Relaxed point defects in MgSiAl2N4 (I-42m)

Each is one defect in a periodic cell, named by the atoms that it adds and removes. Nearby atoms may have rearranged, and its site needn't be the most stable one. Unless it was free, the lattice is the bulk crystal's, which may come from another functional.

Al in place of one Si atom (Al39Mg19N76Si18, charge -1), relaxed in r2SCAN:
152
Lattice="-2.2328 11.1638 -4.2085 8.931 0 8.417 8.931 4.4655 -8.417" pbc="T T T"
Al 6.719 13.4 -10.539
N 7.741 14.587 -9.559
N 7.688 10.187 -9.49
N 5.715 12.152 -9.492
Mg 8.931 4.467 -8.397
Mg 8.935 8.943 -8.43
Si 6.701 11.176 -8.421
Mg 4.482 13.411 -8.414
Mg 8.919 13.408 -8.423
N 10.184 5.719 -7.366
N 7.684 7.713 -7.388
N 5.713 10.184 -7.358
N 10.176 10.18 -7.357
N 3.226 12.154 -7.351
N 7.684 12.15 -7.346
N 10.177 14.644 -7.346
Al 6.704 4.489 -6.326
Al 4.476 6.7 -6.318
Al 8.913 6.702 -6.327
Al 6.702 8.934 -6.32
Al 11.157 8.929 -6.311
Al 4.473 11.168 -6.309
Al 8.928 11.167 -6.313
Al 6.68 13.397 -6.297
Al 11.157 13.397 -6.314
N 5.454 3.483 -5.281
N 12.409 5.449 -5.276
N 7.892 5.511 -5.348
N 5.459 7.947 -5.272
N 9.914 7.949 -5.277
N 3.485 9.92 -5.271
N 7.944 9.918 -5.268
N 12.406 9.918 -5.271
N 9.921 12.404 -5.266
N 12.405 14.382 -5.276
N 5.449 12.388 -5.238
Si 4.476 4.467 -4.21
Al 8.932 4.467 -4.208
Si 13.389 4.464 -4.208
Mg 2.237 6.699 -4.218
Mg 6.715 6.689 -4.211
Mg 11.15 6.688 -4.202
Si 0.006 8.926 -4.222
Si 4.471 8.929 -4.21
Si 8.931 8.927 -4.205
Si 13.393 8.932 -4.206
Mg 2.24 11.169 -4.215
Mg 6.701 11.156 -4.198
Mg 11.162 11.16 -4.205
Si 8.933 13.393 -4.203
Si 13.393 13.396 -4.212
N 0.994 5.451 -3.153
N -0.982 7.924 -3.183
N 1.01 9.912 -3.179
N 14.384 9.923 -3.151
N 14.375 14.377 -3.159
N 7.891 3.424 -3.067
N 3.485 3.478 -3.148
N 5.454 5.45 -3.138
N 9.971 5.51 -3.066
N 14.381 5.453 -3.145
N 3.482 7.94 -3.149
N 7.947 7.95 -3.133
N 12.407 7.948 -3.144
N 5.453 9.912 -3.137
N 9.92 9.917 -3.14
N 7.948 12.403 -3.137
N 12.406 12.406 -3.149
Al 4.473 2.237 -2.099
Al 6.701 4.446 -2.089
Al 2.239 4.465 -2.11
Al 11.161 4.486 -2.091
Al 15.627 4.468 -2.101
Al 0.001 6.705 -2.119
Al 4.47 6.695 -2.105
Al 8.95 6.7 -2.086
Al 13.392 6.7 -2.1
Al 2.232 8.93 -2.113
Al 6.7 8.925 -2.098
Al 11.163 8.931 -2.094
Al 15.631 8.94 -2.109
Al 0 11.144 -2.119
Al 4.463 11.158 -2.099
Al 8.935 11.162 -2.098
Al 13.401 11.171 -2.104
Al 11.17 13.399 -2.101
N 3.223 1.25 -1.066
N 1.249 3.225 -1.069
N 3.22 5.71 -1.064
N 16.618 5.713 -1.065
N 1.246 7.684 -1.068
N 5.705 7.687 -1.055
N 14.641 7.698 -1.076
N 3.217 10.171 -1.061
N 7.686 10.177 -1.057
N 12.154 10.184 -1.06
N 5.71 12.151 -1.06
N 10.181 12.151 -1.06
N 5.693 3.214 -1.03
N 10.185 3.211 -1.049
N 7.677 5.72 -1.048
N 12.169 5.72 -1.036
N 10.181 7.711 -1.028
Si 2.235 2.237 -0.001
Si 6.693 2.225 0.013
Mg 4.46 4.467 0.007
Mg 8.932 4.464 -0.019
Mg 13.397 4.463 0.001
Si 2.23 6.699 -0.005
Si 6.693 6.697 0.006
Si 11.172 6.707 0.01
Si 15.626 6.71 -0.011
Mg 4.461 8.931 0.004
Mg 8.929 8.937 0.017
Mg 13.401 8.936 0
Si 6.698 11.164 0.002
Si 11.169 11.169 0.007
N 14.629 5.721 1.033
N 5.707 1.24 1.078
N 3.218 3.225 1.066
N 7.689 3.218 1.065
N 12.156 3.216 1.067
N 5.705 5.711 1.071
N 10.179 5.709 1.062
N 3.215 7.684 1.062
N 7.681 7.686 1.07
N 12.16 7.695 1.071
N 5.709 10.179 1.064
N 10.179 10.185 1.07
N 7.687 12.152 1.063
Al 4.457 2.23 2.109
Al 8.933 2.231 2.104
Al 6.697 4.46 2.101
Al 11.168 4.465 2.102
Al 4.458 6.699 2.105
Al 8.932 6.694 2.1
Al 6.694 8.932 2.108
Al 11.17 8.936 2.105
Al 8.932 11.168 2.11
N 5.449 3.479 3.147
N 9.923 3.475 3.145
N 7.945 5.444 3.139
N 12.416 5.453 3.141
N 5.447 7.942 3.14
N 9.924 7.94 3.13
N 7.941 9.92 3.143
Mg 6.694 2.234 4.211
Mg 11.17 2.233 4.21
Si 8.934 4.464 4.204
Mg 6.696 6.694 4.194
N 7.945 3.48 5.27
Al 8.933 2.234 6.314
